Relaxed surfaces of CaYCu4Si4 (P4/mmm)

Miller indices refer to the conventional cell with roughly a = 4.0 Å, c = 9.9 Å. A slab's termination, or an adsorbate's site, needn't be the most stable one. Unless it was free, the lattice is the bulk crystal's, which may come from another functional.

A (001) slab with Ca beyond the crystal's formula (Ca2Cu4Si4Y), relaxed in r2SCAN:
11
Lattice="3.9888 0 0 0 3.9888 0 0 0 25.2183" pbc="T T F"
Ca 0 0 7.813
Si 1.994 1.994 8.791
Cu 1.994 0 10.154
Cu 0 1.994 10.154
Si 0 0 11.436
Y 1.994 1.994 12.609
Si 0 0 13.783
Cu 1.994 0 15.064
Cu 0 1.994 15.064
Si 1.994 1.994 16.427
Ca 0 0 17.405
